Relaxed crystal structures

AgAsSe (Pna21), relaxed in r2SCAN:
{"group": "Pna2_1", "cell": {"a": 10.03, "b": 5.823, "c": 5.481}, "sites": [["Ag", "4a", 0.1576, 0.1262, 0], ["Se", "4a", 0.0122, 0.7306, 0.1482], ["As", "4a", 0.1374, 0.4268, 0.3301]]}

CdSb2 (Pna21), relaxed in r2SCAN:
{"group": "Pna2_1", "cell": {"a": 11.198, "b": 6.226, "c": 6.196}, "sites": [["Cd", "4a", 0.1476, 0.1059, 0], ["Sb", "4a", 0.0035, 0.7576, 0.16], ["Sb", "4a", 0.1416, 0.423, 0.33]]}

HgSb2 (Pna21), relaxed in r2SCAN:
{"group": "Pna2_1", "cell": {"a": 11.166, "b": 6.28, "c": 6.129}, "sites": [["Hg", "4a", 0.1509, 0.1262, 0], ["Sb", "4a", 0.0097, 0.7615, 0.168], ["Sb", "4a", 0.142, 0.4222, 0.3448]]}

CdSbAs (Pna21), relaxed in r2SCAN:
{"group": "Pna2_1", "cell": {"a": 10.887, "b": 5.934, "c": 5.892}, "sites": [["Cd", "4a", 0.139, 0.0973, 0], ["As", "4a", 0.0038, 0.7513, 0.1645], ["Sb", "4a", 0.1344, 0.4288, 0.3424]]}

CdSbAs (Pna21), relaxed in r2SCAN:
{"group": "Pna2_1", "cell": {"a": 10.665, "b": 6.006, "c": 5.888}, "sites": [["Cd", "4a", 0.1594, 0.1167, 0], ["Sb", "4a", 0.0055, 0.7482, 0.1508], ["As", "4a", 0.1369, 0.4269, 0.3279]]}
